Relaxed structures: Pm-3m SrTiO3(100) on P21/m TiS3(001)

6 cells of SrTiO3(100) on 5 of TiS3(001), with [012] along [120]; the film is strained by −2.5% and −4.7% in the plane and +2.6% along its normal. The learned potential PET-MAD placed the film on the substrate, for up to three pairs of terminations. DFT then relaxed up to 6 Å on each side of the interface, with the rest of the substrate held and the rest of the film rigid, and the same atoms of each slab alone.

The interface (90 O, 90 S, 30 Sr and 60 Ti atoms), relaxed in r2SCAN+rVV10:
270
Lattice="-6.8057 4.9879 0 -3.4028 -9.9758 0 0 0 57.6" pbc="T T F"
S -5.961 -8.056 6.682
S -9.353 -5.1 6.678
S -5.95 -5.1 6.678
S -2.547 -5.1 6.678
S -9.364 -3.068 6.682
S -5.961 -3.068 6.682
S -2.558 -3.068 6.682
S -5.95 -0.112 6.678
S -2.547 -0.112 6.678
S -5.961 1.92 6.682
Ti -4.253 -9.071 8.178
Ti -7.656 -4.083 8.178
Ti -4.253 -4.083 8.178
Ti -7.656 0.904 8.178
Ti -4.253 0.905 8.178
S -7.656 -6.577 9.079
S -4.253 -6.577 9.079
S -7.656 -1.589 9.079
S -4.253 -1.589 9.079
S -0.85 -1.589 9.079
S -9.357 -4.088 9.942
S -5.954 -4.088 9.942
S -2.551 -4.088 9.942
S -5.954 0.9 9.942
S -2.551 0.9 9.942
Ti -5.955 -6.582 10.838
Ti -2.552 -6.582 10.838
Ti -5.955 -1.594 10.838
Ti -2.552 -1.594 10.838
Ti -5.955 3.394 10.838
S -4.253 -7.607 12.327
S -7.656 -2.619 12.327
S -4.253 -2.619 12.327
S -7.656 2.369 12.327
S -4.254 2.369 12.327
S -7.656 -5.578 12.354
S -4.253 -5.578 12.354
S -7.656 -0.59 12.354
S -4.253 -0.59 12.354
S -0.851 -0.59 12.354
S -5.955 -6.916 15.416
S -2.552 -6.916 15.416
S -9.358 -3.958 15.388
S -5.955 -3.958 15.388
S -2.552 -3.958 15.388
S -5.955 -1.928 15.416
S -2.552 -1.928 15.416
S -5.955 1.03 15.388
S -2.552 1.03 15.388
S -5.955 3.06 15.416
Ti -4.254 -7.941 16.904
Ti -7.656 -2.954 16.904
Ti -4.253 -2.954 16.904
Ti -7.656 2.034 16.904
Ti -4.254 2.034 16.904
S -7.656 -5.444 17.802
S -4.253 -5.444 17.802
S -7.656 -0.456 17.802
S -4.253 -0.456 17.802
S -0.851 -0.456 17.802
S -5.955 -7.942 18.677
S -9.358 -2.954 18.677
S -5.955 -2.954 18.677
S -2.552 -2.954 18.677
S -5.955 2.034 18.677
Ti -9.358 -5.445 19.575
Ti -5.955 -5.445 19.575
Ti -2.552 -5.445 19.575
Ti -5.955 -0.457 19.575
Ti -2.552 -0.457 19.575
S -7.656 -6.47 21.064
S -4.253 -6.47 21.064
S -7.656 -4.441 21.091
S -4.253 -4.441 21.091
S -7.656 -1.482 21.064
S -4.253 -1.482 21.064
S -0.851 -1.482 21.064
S -7.656 0.547 21.091
S -4.254 0.547 21.091
S -0.851 0.547 21.091
S -5.955 -7.809 24.125
S -9.358 -2.821 24.125
S -5.955 -2.821 24.125
S -2.552 -2.821 24.125
S -5.955 2.167 24.125
S -5.955 -5.779 24.152
S -2.552 -5.779 24.152
S -5.955 -0.792 24.152
S -2.552 -0.791 24.152
S -5.955 4.196 24.152
Ti -7.656 -6.805 25.641
Ti -4.254 -6.805 25.641
Ti -7.656 -1.817 25.641
Ti -4.253 -1.817 25.641
Ti -0.851 -1.817 25.641
S -4.252 -9.29 26.532
S -7.652 -4.32 26.531
S -4.254 -4.301 26.537
S -7.658 0.677 26.541
S -4.254 0.677 26.54
S -5.956 -6.806 27.415
S -2.553 -6.805 27.411
S -5.952 -1.816 27.416
S -2.555 -1.819 27.415
S -5.952 3.171 27.413
Ti -9.35 -4.306 28.295
Ti -5.957 -4.314 28.3
Ti -2.562 -4.318 28.302
Ti -5.956 0.683 28.3
Ti -2.545 0.681 28.295
S -4.25 -8.304 29.845
S -4.263 -5.358 29.779
S -7.65 -3.263 29.754
S -0.835 -0.362 29.76
S -7.652 -0.335 29.826
S -4.247 -0.337 29.81
S -7.676 1.703 29.808
S -4.254 1.71 29.796
S -7.663 -5.298 29.869
S -4.249 -3.317 29.856
O -6.388 -6.799 32.863
O -2.988 -5.128 32.857
O -8.107 -3.484 32.86
O -4.706 -1.813 32.869
O -1.304 -0.146 32.859
O -6.387 1.504 32.856
Sr -3.845 -7.62 32.976
Sr -5.545 -4.31 32.958
Sr -2.146 -2.644 32.951
Sr -7.247 -0.989 32.975
Sr -3.844 0.683 32.972
Sr -5.541 4.002 32.955
Ti -6.396 -6.802 34.785
O -4.698 -5.959 34.845
Ti -2.991 -5.131 34.788
O -9.813 -4.282 34.845
Ti -8.1 -3.479 34.792
O -6.386 -2.682 34.846
Ti -4.698 -1.816 34.787
O -2.997 -0.978 34.847
Ti -1.293 -0.149 34.786
O -8.108 0.71 34.844
Ti -6.396 1.512 34.782
O -4.683 2.311 34.844
O -7.223 3.189 34.849
O -7.283 -5.16 34.859
O -3.84 -3.473 34.86
O -8.925 -1.798 34.857
O -5.58 -0.17 34.87
O -2.138 1.516 34.866
Sr -3.846 -7.632 36.848
Sr -5.545 -4.307 36.848
Sr -2.143 -2.643 36.847
Sr -7.246 -0.98 36.849
Sr -3.846 0.681 36.848
Sr -5.547 4.004 36.847
O -6.397 -6.799 36.865
O -2.993 -5.139 36.862
O -8.101 -3.476 36.862
O -4.696 -1.815 36.867
O -1.292 -0.154 36.863
O -6.399 1.516 36.864
Ti -6.397 -6.801 38.832
O -4.696 -5.97 38.832
O -7.248 -5.138 38.832
Ti -2.994 -5.139 38.832
O -9.8 -4.307 38.832
Ti -8.099 -3.476 38.832
O -3.845 -3.476 38.832
O -6.397 -2.645 38.832
O -8.949 -1.813 38.832
Ti -4.696 -1.813 38.832
O -2.994 -0.982 38.832
O -5.547 -0.151 38.832
Ti -1.293 -0.151 38.832
O -8.099 0.681 38.832
Ti -6.397 1.512 38.832
O -2.144 1.512 38.832
O -4.696 2.343 38.832
O -7.248 3.175 38.832
Sr -3.845 -7.632 40.835
O -6.397 -6.801 40.835
O -2.994 -5.139 40.835
Sr -5.547 -4.307 40.835
O -8.099 -3.476 40.835
Sr -2.144 -2.645 40.835
O -4.696 -1.813 40.835
Sr -7.248 -0.982 40.835
O -1.293 -0.151 40.835
Sr -3.845 0.681 40.835
O -6.397 1.512 40.835
Sr -5.547 4.006 40.835
Ti -6.397 -6.801 42.837
O -4.696 -5.97 42.837
O -7.248 -5.138 42.837
Ti -2.994 -5.139 42.837
O -9.8 -4.307 42.837
Ti -8.099 -3.476 42.837
O -3.845 -3.476 42.837
O -6.397 -2.645 42.837
O -8.949 -1.813 42.837
Ti -4.696 -1.813 42.837
O -2.994 -0.982 42.837
O -5.547 -0.151 42.837
Ti -1.293 -0.151 42.837
O -8.099 0.681 42.837
Ti -6.397 1.512 42.837
O -2.144 1.512 42.837
O -4.696 2.343 42.837
O -7.248 3.175 42.837
Sr -3.845 -7.632 44.839
O -6.397 -6.801 44.839
O -2.994 -5.139 44.839
Sr -5.547 -4.307 44.839
O -8.099 -3.476 44.839
Sr -2.144 -2.645 44.839
O -4.696 -1.813 44.839
Sr -7.248 -0.982 44.839
O -1.293 -0.151 44.839
Sr -3.845 0.681 44.839
O -6.397 1.512 44.839
Sr -5.547 4.006 44.839
Ti -6.402 -6.802 46.81
O -4.692 -5.971 46.82
O -7.242 -5.137 46.844
Ti -2.999 -5.139 46.81
O -9.796 -4.308 46.82
Ti -8.103 -3.477 46.81
O -3.839 -3.474 46.844
O -6.393 -2.646 46.82
O -8.943 -1.812 46.844
Ti -4.7 -1.814 46.81
O -2.99 -0.983 46.82
Ti -1.298 -0.151 46.81
O -5.54 -0.149 46.844
O -8.095 0.68 46.82
Ti -6.402 1.511 46.81
O -2.137 1.514 46.844
O -4.692 2.342 46.82
O -7.242 3.176 46.844
O -6.395 -6.802 48.824
O -2.993 -5.139 48.824
O -8.097 -3.477 48.824
O -4.694 -1.814 48.824
O -1.291 -0.151 48.824
O -6.395 1.511 48.824
Sr -3.844 -7.632 48.901
Sr -5.545 -4.307 48.901
Sr -2.142 -2.645 48.901
Sr -7.247 -0.982 48.901
Sr -3.844 0.681 48.901
Sr -5.545 4.006 48.901
Ti -6.397 -6.802 50.709
O -4.692 -5.971 50.735
Ti -2.995 -5.139 50.709
O -9.796 -4.308 50.735
Ti -8.099 -3.477 50.709
O -6.393 -2.645 50.735
Ti -4.696 -1.814 50.709
O -2.99 -0.983 50.735
Ti -1.293 -0.151 50.709
O -8.095 0.68 50.735
Ti -6.397 1.511 50.709
O -4.692 2.342 50.735
O -7.245 -5.139 50.938
O -3.842 -3.476 50.938
O -8.946 -1.813 50.938
O -5.543 -0.151 50.938
O -2.14 1.512 50.938
O -7.245 3.175 50.938

The strained slab of Pm-3m SrTiO3(100) alone (90 O, 30 Sr and 30 Ti atoms), relaxed in r2SCAN+rVV10:
150
Lattice="-6.8057 4.9879 0 -3.4028 -9.9758 0 0 0 32" pbc="T T F"
O -6.397 -6.802 6.948
O -2.994 -5.139 6.948
O -8.099 -3.477 6.948
O -4.696 -1.814 6.948
O -1.293 -0.151 6.948
O -6.397 1.511 6.948
Sr -3.845 -7.632 7.109
Sr -5.546 -4.307 7.109
Sr -2.143 -2.644 7.109
Sr -7.248 -0.981 7.109
Sr -3.845 0.681 7.109
Sr -5.546 4.006 7.109
Ti -6.397 -6.801 8.908
O -4.696 -5.971 8.944
Ti -2.994 -5.139 8.908
O -9.8 -4.309 8.944
Ti -8.098 -3.476 8.908
O -6.397 -2.646 8.944
Ti -4.696 -1.813 8.908
O -2.994 -0.983 8.944
Ti -1.293 -0.151 8.908
O -8.099 0.679 8.944
Ti -6.397 1.512 8.908
O -4.696 2.342 8.944
O -7.249 -5.14 8.952
O -3.846 -3.477 8.952
O -8.95 -1.814 8.952
O -5.548 -0.152 8.952
O -2.145 1.511 8.952
O -7.249 3.174 8.952
Sr -3.844 -7.632 10.979
O -6.397 -6.801 10.95
O -2.995 -5.139 10.95
Sr -5.546 -4.307 10.979
O -8.099 -3.476 10.95
Sr -2.143 -2.644 10.979
O -4.696 -1.813 10.95
Sr -7.247 -0.982 10.979
O -1.293 -0.151 10.95
Sr -3.844 0.681 10.979
O -6.397 1.512 10.95
Sr -5.546 4.006 10.979
Ti -6.397 -6.801 12.94
O -4.696 -5.97 12.94
O -7.248 -5.138 12.94
Ti -2.994 -5.139 12.94
O -9.8 -4.307 12.94
Ti -8.099 -3.476 12.94
O -3.845 -3.476 12.94
O -6.397 -2.645 12.94
O -8.949 -1.813 12.94
Ti -4.696 -1.813 12.94
O -2.994 -0.982 12.94
O -5.547 -0.151 12.94
Ti -1.293 -0.151 12.94
O -8.099 0.681 12.94
Ti -6.397 1.512 12.94
O -2.144 1.512 12.94
O -4.696 2.343 12.94
O -7.248 3.175 12.94
Sr -3.845 -7.632 14.942
O -6.397 -6.801 14.942
O -2.994 -5.139 14.942
Sr -5.547 -4.307 14.942
O -8.099 -3.476 14.942
Sr -2.144 -2.645 14.942
O -4.696 -1.813 14.942
Sr -7.248 -0.982 14.942
O -1.293 -0.151 14.942
Sr -3.845 0.681 14.942
O -6.397 1.512 14.942
Sr -5.547 4.006 14.942
Ti -6.397 -6.801 16.944
O -4.696 -5.97 16.944
O -7.248 -5.138 16.944
Ti -2.994 -5.139 16.944
O -9.8 -4.307 16.944
Ti -8.099 -3.476 16.944
O -3.845 -3.476 16.944
O -6.397 -2.645 16.944
O -8.949 -1.813 16.944
Ti -4.696 -1.813 16.944
O -2.994 -0.982 16.944
O -5.547 -0.151 16.944
Ti -1.293 -0.151 16.944
O -8.099 0.681 16.944
Ti -6.397 1.512 16.944
O -2.144 1.512 16.944
O -4.696 2.343 16.944
O -7.248 3.175 16.944
Sr -3.845 -7.632 18.947
O -6.397 -6.801 18.947
O -2.994 -5.139 18.947
Sr -5.547 -4.307 18.947
O -8.099 -3.476 18.947
Sr -2.144 -2.645 18.947
O -4.696 -1.813 18.947
Sr -7.248 -0.982 18.947
O -1.293 -0.151 18.947
Sr -3.845 0.681 18.947
O -6.397 1.512 18.947
Sr -5.547 4.006 18.947
Ti -6.402 -6.802 20.917
O -4.692 -5.971 20.928
Ti -2.999 -5.139 20.917
O -9.796 -4.308 20.928
Ti -8.103 -3.477 20.917
O -6.393 -2.646 20.928
Ti -4.7 -1.814 20.917
O -2.99 -0.983 20.928
Ti -1.298 -0.151 20.917
O -8.095 0.68 20.928
Ti -6.402 1.511 20.917
O -4.692 2.342 20.928
O -7.242 -5.137 20.951
O -3.839 -3.474 20.951
O -8.943 -1.812 20.951
O -5.54 -0.149 20.951
O -2.137 1.514 20.951
O -7.242 3.176 20.951
O -6.395 -6.802 22.932
O -2.993 -5.139 22.932
O -8.097 -3.477 22.932
O -4.694 -1.814 22.932
O -1.291 -0.151 22.932
O -6.395 1.511 22.932
Sr -3.844 -7.632 23.008
Sr -5.545 -4.307 23.008
Sr -2.142 -2.645 23.008
Sr -7.247 -0.982 23.008
Sr -3.844 0.681 23.008
Sr -5.545 4.006 23.008
Ti -6.397 -6.802 24.816
O -4.692 -5.971 24.843
Ti -2.995 -5.139 24.816
O -9.796 -4.308 24.843
Ti -8.099 -3.477 24.816
O -6.393 -2.645 24.843
Ti -4.696 -1.814 24.816
O -2.99 -0.983 24.843
Ti -1.293 -0.151 24.816
O -8.095 0.68 24.843
Ti -6.397 1.511 24.816
O -4.692 2.342 24.843
O -7.245 -5.139 25.045
O -3.842 -3.476 25.045
O -8.946 -1.813 25.045
O -5.543 -0.151 25.045
O -2.14 1.512 25.045
O -7.245 3.175 25.045

The interface (90 O, 90 S, 30 Sr and 60 Ti atoms), relaxed in r2SCAN+rVV10:
270
Lattice="-6.8057 4.9879 0 -3.4028 -9.9758 0 0 0 57.6" pbc="T T F"
S -5.961 -8.056 6.814
S -9.353 -5.1 6.81
S -5.95 -5.1 6.81
S -2.547 -5.1 6.81
S -9.364 -3.068 6.814
S -5.961 -3.068 6.814
S -2.558 -3.068 6.814
S -5.95 -0.112 6.81
S -2.547 -0.112 6.81
S -5.961 1.92 6.814
Ti -4.253 -9.071 8.31
Ti -7.656 -4.083 8.31
Ti -4.253 -4.083 8.31
Ti -7.656 0.904 8.31
Ti -4.253 0.905 8.31
S -7.656 -6.577 9.211
S -4.253 -6.577 9.211
S -7.656 -1.589 9.211
S -4.253 -1.589 9.211
S -0.85 -1.589 9.211
S -9.357 -4.088 10.074
S -5.954 -4.088 10.074
S -2.551 -4.088 10.074
S -5.954 0.9 10.074
S -2.551 0.9 10.074
Ti -5.955 -6.582 10.97
Ti -2.552 -6.582 10.97
Ti -5.955 -1.594 10.97
Ti -2.552 -1.594 10.97
Ti -5.955 3.394 10.97
S -4.253 -7.607 12.459
S -7.656 -5.578 12.486
S -4.253 -5.578 12.486
S -7.656 -2.619 12.459
S -4.253 -2.619 12.459
S -7.656 -0.59 12.486
S -4.253 -0.59 12.486
S -0.851 -0.59 12.486
S -7.656 2.369 12.459
S -4.254 2.369 12.459
S -5.955 -6.916 15.548
S -2.552 -6.916 15.548
S -9.358 -3.958 15.521
S -5.955 -3.958 15.521
S -2.552 -3.958 15.521
S -5.955 -1.928 15.548
S -2.552 -1.928 15.548
S -5.955 1.03 15.521
S -2.552 1.03 15.521
S -5.955 3.06 15.548
Ti -4.254 -7.941 17.037
Ti -7.656 -2.954 17.037
Ti -4.253 -2.954 17.037
Ti -7.656 2.034 17.037
Ti -4.254 2.034 17.037
S -7.656 -5.444 17.934
S -4.253 -5.444 17.934
S -7.656 -0.456 17.934
S -4.253 -0.456 17.934
S -0.851 -0.456 17.934
S -5.955 -7.942 18.81
S -9.358 -2.954 18.81
S -5.955 -2.954 18.81
S -2.552 -2.954 18.81
S -5.955 2.034 18.81
Ti -9.358 -5.445 19.707
Ti -5.955 -5.445 19.707
Ti -2.552 -5.445 19.707
Ti -5.955 -0.457 19.707
Ti -2.552 -0.457 19.707
S -7.656 -6.47 21.196
S -4.253 -6.47 21.196
S -7.656 -4.441 21.223
S -4.253 -4.441 21.223
S -7.656 -1.482 21.196
S -4.253 -1.482 21.196
S -0.851 -1.482 21.196
S -7.656 0.547 21.223
S -4.254 0.547 21.223
S -0.851 0.547 21.223
S -5.955 -7.809 24.257
S -5.955 -5.779 24.285
S -2.552 -5.779 24.285
S -9.358 -2.821 24.257
S -5.955 -2.821 24.257
S -2.552 -2.821 24.257
S -5.955 -0.792 24.285
S -2.552 -0.791 24.285
S -5.955 2.167 24.257
S -5.955 4.196 24.285
Ti -7.656 -6.805 25.773
Ti -4.254 -6.805 25.773
Ti -7.656 -1.817 25.773
Ti -4.253 -1.817 25.773
Ti -0.851 -1.817 25.773
S -4.256 -9.275 26.672
S -7.653 -4.33 26.673
S -4.254 -4.3 26.661
S -7.656 0.679 26.65
S -4.252 0.669 26.661
S -5.955 -6.806 27.547
S -2.554 -6.811 27.539
S -5.945 -1.817 27.546
S -2.562 -1.818 27.545
S -5.953 3.176 27.539
Ti -9.357 -4.31 28.433
Ti -5.937 -4.29 28.438
Ti -2.539 -4.308 28.431
Ti -5.966 0.677 28.431
Ti -2.569 0.659 28.438
S -7.682 -3.233 29.839
S -0.826 -0.402 29.832
S -4.243 -5.372 29.852
S -7.671 -0.336 29.921
S -7.638 1.69 29.926
S -4.261 1.738 29.852
S -4.323 -8.358 30.047
S -7.584 -5.254 30.042
S -4.198 -3.343 30.024
S -4.308 -0.289 30.028
O -5.923 -6.816 32.692
O -2.512 -5.149 32.719
O -5.936 1.49 32.722
O -7.639 -3.504 32.871
O -4.221 -1.829 32.906
O -0.806 -0.157 32.864
Ti -5.076 -8.461 32.97
O -3.366 -7.629 33.011
O -8.483 -6.01 33.014
Ti -6.786 -5.179 32.975
O -5.084 -4.331 32.977
Ti -3.383 -3.503 32.98
O -1.686 -2.652 32.968
Ti -8.479 -1.819 32.995
O -6.762 -1.011 32.958
Ti -5.077 -0.161 32.975
O -3.364 0.671 32.97
Ti -6.787 3.144 32.998
Sr -4.225 -5.984 34.811
Sr -9.331 -4.325 34.792
Sr -5.926 -2.666 34.785
Sr -2.529 -0.995 34.786
Sr -7.628 0.664 34.801
Sr -4.228 2.321 34.811
O -5.104 -8.435 34.872
O -6.749 -5.204 34.874
O -3.349 -3.541 34.874
O -8.479 -1.78 34.875
O -5.102 -0.122 34.871
O -6.777 3.112 34.877
O -7.618 -3.488 36.831
O -4.235 -1.837 36.827
O -0.823 -0.168 36.834
Ti -5.078 -8.48 36.879
O -3.371 -7.653 36.876
O -5.937 -6.825 36.893
O -8.486 -5.975 36.878
Ti -6.776 -5.158 36.88
O -2.526 -5.158 36.885
O -5.073 -4.333 36.885
Ti -3.374 -3.495 36.883
O -1.674 -2.663 36.891
Ti -8.477 -1.827 36.891
O -6.78 -0.99 36.892
Ti -5.078 -0.166 36.882
O -3.37 0.649 36.884
O -5.916 1.502 36.883
Ti -6.779 3.157 36.892
O -5.076 -8.481 38.858
Sr -4.225 -5.987 38.858
O -6.777 -5.156 38.858
Sr -9.329 -4.325 38.858
O -3.375 -3.493 38.858
Sr -5.927 -2.662 38.858
O -8.479 -1.831 38.858
Sr -2.524 -0.999 38.858
O -5.076 -0.168 38.858
Sr -7.628 0.663 38.858
Sr -4.225 2.326 38.858
O -6.777 3.157 38.858
Ti -5.076 -8.481 40.861
O -3.375 -7.65 40.861
O -5.927 -6.819 40.861
O -8.479 -5.987 40.861
Ti -6.777 -5.156 40.861
O -2.524 -5.156 40.861
O -5.076 -4.325 40.861
O -7.628 -3.493 40.861
Ti -3.375 -3.493 40.861
O -1.673 -2.662 40.861
Ti -8.479 -1.831 40.861
O -4.225 -1.831 40.861
O -6.777 -1 40.861
Ti -5.076 -0.168 40.861
O -0.822 -0.168 40.861
O -3.375 0.663 40.861
O -5.927 1.494 40.861
Ti -6.777 3.157 40.861
O -5.076 -8.481 42.863
Sr -4.225 -5.987 42.863
O -6.777 -5.156 42.863
Sr -9.329 -4.325 42.863
O -3.375 -3.493 42.863
Sr -5.927 -2.662 42.863
O -8.479 -1.831 42.863
Sr -2.524 -0.999 42.863
O -5.076 -0.168 42.863
Sr -7.628 0.663 42.863
Sr -4.225 2.326 42.863
O -6.777 3.157 42.863
Ti -5.076 -8.481 44.865
O -3.375 -7.65 44.865
O -5.927 -6.819 44.865
O -8.479 -5.987 44.865
Ti -6.777 -5.156 44.865
O -2.524 -5.156 44.865
O -5.076 -4.325 44.865
O -7.628 -3.493 44.865
Ti -3.375 -3.493 44.865
O -1.673 -2.662 44.865
Ti -8.479 -1.831 44.865
O -4.225 -1.831 44.865
O -6.777 -1 44.865
Ti -5.076 -0.168 44.865
O -0.822 -0.168 44.865
O -3.375 0.663 44.865
O -5.927 1.494 44.865
Ti -6.777 3.157 44.865
O -5.077 -8.482 46.849
Sr -4.221 -5.987 46.821
O -6.778 -5.157 46.849
Sr -9.326 -4.324 46.821
O -3.375 -3.494 46.849
Sr -5.923 -2.662 46.821
O -8.48 -1.831 46.849
Sr -2.52 -0.999 46.821
O -5.077 -0.169 46.849
Sr -7.624 0.664 46.821
Sr -4.221 2.326 46.821
O -6.778 3.156 46.849
Ti -5.072 -8.481 48.894
O -3.376 -7.654 48.86
O -5.933 -6.824 48.852
O -8.48 -5.991 48.86
Ti -6.774 -5.156 48.894
O -2.53 -5.161 48.852
O -5.077 -4.329 48.86
O -7.634 -3.498 48.852
Ti -3.371 -3.493 48.894
O -1.674 -2.666 48.86
Ti -8.475 -1.83 48.894
O -4.231 -1.836 48.852
O -6.779 -1.003 48.86
Ti -5.072 -0.168 48.894
O -0.829 -0.173 48.852
O -3.376 0.659 48.86
O -5.933 1.489 48.852
Ti -6.774 3.158 48.894
Sr -4.221 -5.986 50.694
Sr -9.326 -4.324 50.694
Sr -5.923 -2.661 50.694
Sr -2.52 -0.998 50.694
Sr -7.624 0.664 50.694
Sr -4.221 2.327 50.694
O -5.077 -8.483 50.852
O -6.778 -5.158 50.852
O -3.375 -3.495 50.852
O -8.48 -1.833 50.852
O -5.077 -0.17 50.852
O -6.778 3.155 50.852

The strained slab of Pm-3m SrTiO3(100) alone (90 O, 30 Sr and 30 Ti atoms), relaxed in r2SCAN+rVV10:
150
Lattice="-6.8057 4.9879 0 -3.4028 -9.9758 0 0 0 32" pbc="T T F"
O -7.621 -3.493 6.947
O -5.92 1.494 6.948
O -5.92 -6.818 6.957
O -2.518 -5.157 6.955
O -4.218 -1.83 6.954
O -0.817 -0.17 6.956
Ti -5.076 -8.482 7.183
O -3.369 -7.653 7.19
O -8.473 -5.989 7.193
Ti -6.779 -5.155 7.182
O -5.071 -4.326 7.192
Ti -3.375 -3.494 7.182
O -1.667 -2.665 7.192
Ti -8.479 -1.832 7.182
O -6.772 -1.001 7.195
Ti -5.077 -0.168 7.182
O -3.369 0.661 7.191
Ti -6.778 3.155 7.182
Sr -4.224 -5.988 8.987
Sr -9.329 -4.327 8.989
Sr -5.925 -2.662 8.989
Sr -2.522 -1 8.988
Sr -7.627 0.661 8.989
Sr -4.223 2.326 8.988
O -5.072 -8.482 9.072
O -6.776 -5.152 9.072
O -3.372 -3.494 9.072
O -8.476 -1.835 9.071
O -5.072 -0.166 9.072
O -6.774 3.153 9.072
Ti -5.074 -8.482 11.082
O -3.374 -7.646 11.088
O -5.927 -6.821 11.054
O -8.476 -5.99 11.086
Ti -6.776 -5.156 11.082
O -2.517 -5.154 11.055
O -5.072 -4.329 11.087
O -7.627 -3.495 11.059
Ti -3.373 -3.494 11.082
O -1.673 -2.658 11.087
Ti -8.477 -1.831 11.082
O -4.226 -1.833 11.055
O -6.774 -1.002 11.085
Ti -5.074 -0.169 11.082
O -0.815 -0.166 11.054
O -3.371 0.659 11.088
O -5.926 1.493 11.058
Ti -6.775 3.157 11.082
O -5.074 -8.482 13.059
Sr -4.223 -5.988 13.059
O -6.775 -5.156 13.059
Sr -9.328 -4.325 13.059
O -3.373 -3.494 13.059
Sr -5.925 -2.662 13.059
O -8.477 -1.831 13.059
Sr -2.522 -1 13.059
O -5.074 -0.168 13.059
Sr -7.626 0.663 13.059
Sr -4.223 2.325 13.059
O -6.775 3.157 13.059
Ti -5.074 -8.482 15.062
O -3.373 -7.65 15.062
O -5.925 -6.819 15.062
O -8.477 -5.988 15.062
Ti -6.775 -5.156 15.062
O -2.522 -5.156 15.062
O -5.074 -4.325 15.062
O -7.626 -3.494 15.062
Ti -3.373 -3.494 15.062
O -1.671 -2.662 15.062
Ti -8.477 -1.831 15.062
O -4.223 -1.831 15.062
O -6.775 -1 15.062
Ti -5.074 -0.168 15.062
O -0.82 -0.168 15.062
O -3.373 0.663 15.062
O -5.925 1.494 15.062
Ti -6.775 3.157 15.062
O -5.074 -8.482 17.064
Sr -4.223 -5.988 17.064
O -6.775 -5.156 17.064
Sr -9.328 -4.325 17.064
O -3.373 -3.494 17.064
Sr -5.925 -2.662 17.064
O -8.477 -1.831 17.064
Sr -2.522 -1 17.064
O -5.074 -0.168 17.064
Sr -7.626 0.663 17.064
Sr -4.223 2.325 17.064
O -6.775 3.157 17.064
Ti -5.074 -8.482 19.066
O -3.373 -7.65 19.066
O -5.925 -6.819 19.066
O -8.477 -5.988 19.066
Ti -6.775 -5.156 19.066
O -2.522 -5.156 19.066
O -5.074 -4.325 19.066
O -7.626 -3.494 19.066
Ti -3.373 -3.494 19.066
O -1.671 -2.662 19.066
Ti -8.477 -1.831 19.066
O -4.223 -1.831 19.066
O -6.775 -1 19.066
Ti -5.074 -0.168 19.066
O -0.82 -0.168 19.066
O -3.373 0.663 19.066
O -5.925 1.494 19.066
Ti -6.775 3.157 19.066
O -5.075 -8.482 21.05
Sr -4.22 -5.987 21.022
O -6.776 -5.157 21.05
Sr -9.324 -4.324 21.022
O -3.373 -3.494 21.05
Sr -5.921 -2.662 21.022
O -8.478 -1.832 21.05
Sr -2.518 -0.999 21.022
O -5.075 -0.169 21.05
Sr -7.622 0.664 21.022
Sr -4.22 2.326 21.022
O -6.776 3.156 21.05
Ti -5.071 -8.481 23.095
O -3.374 -7.654 23.061
O -5.931 -6.824 23.053
O -8.478 -5.991 23.061
Ti -6.772 -5.156 23.095
O -2.528 -5.161 23.053
O -5.075 -4.329 23.061
O -7.632 -3.499 23.053
Ti -3.369 -3.493 23.095
O -1.672 -2.666 23.061
Ti -8.473 -1.831 23.095
O -4.229 -1.836 23.053
O -6.777 -1.004 23.061
Ti -5.071 -0.168 23.095
O -0.827 -0.174 23.053
O -3.374 0.659 23.061
O -5.931 1.489 23.053
Ti -6.772 3.157 23.095
Sr -4.219 -5.986 24.895
Sr -9.324 -4.324 24.895
Sr -5.921 -2.661 24.895
Sr -2.518 -0.999 24.895
Sr -7.622 0.664 24.895
Sr -4.219 2.327 24.895
O -5.075 -8.484 25.053
O -6.776 -5.158 25.053
O -3.373 -3.496 25.053
O -8.477 -1.833 25.053
O -5.075 -0.17 25.053
O -6.776 3.155 25.053
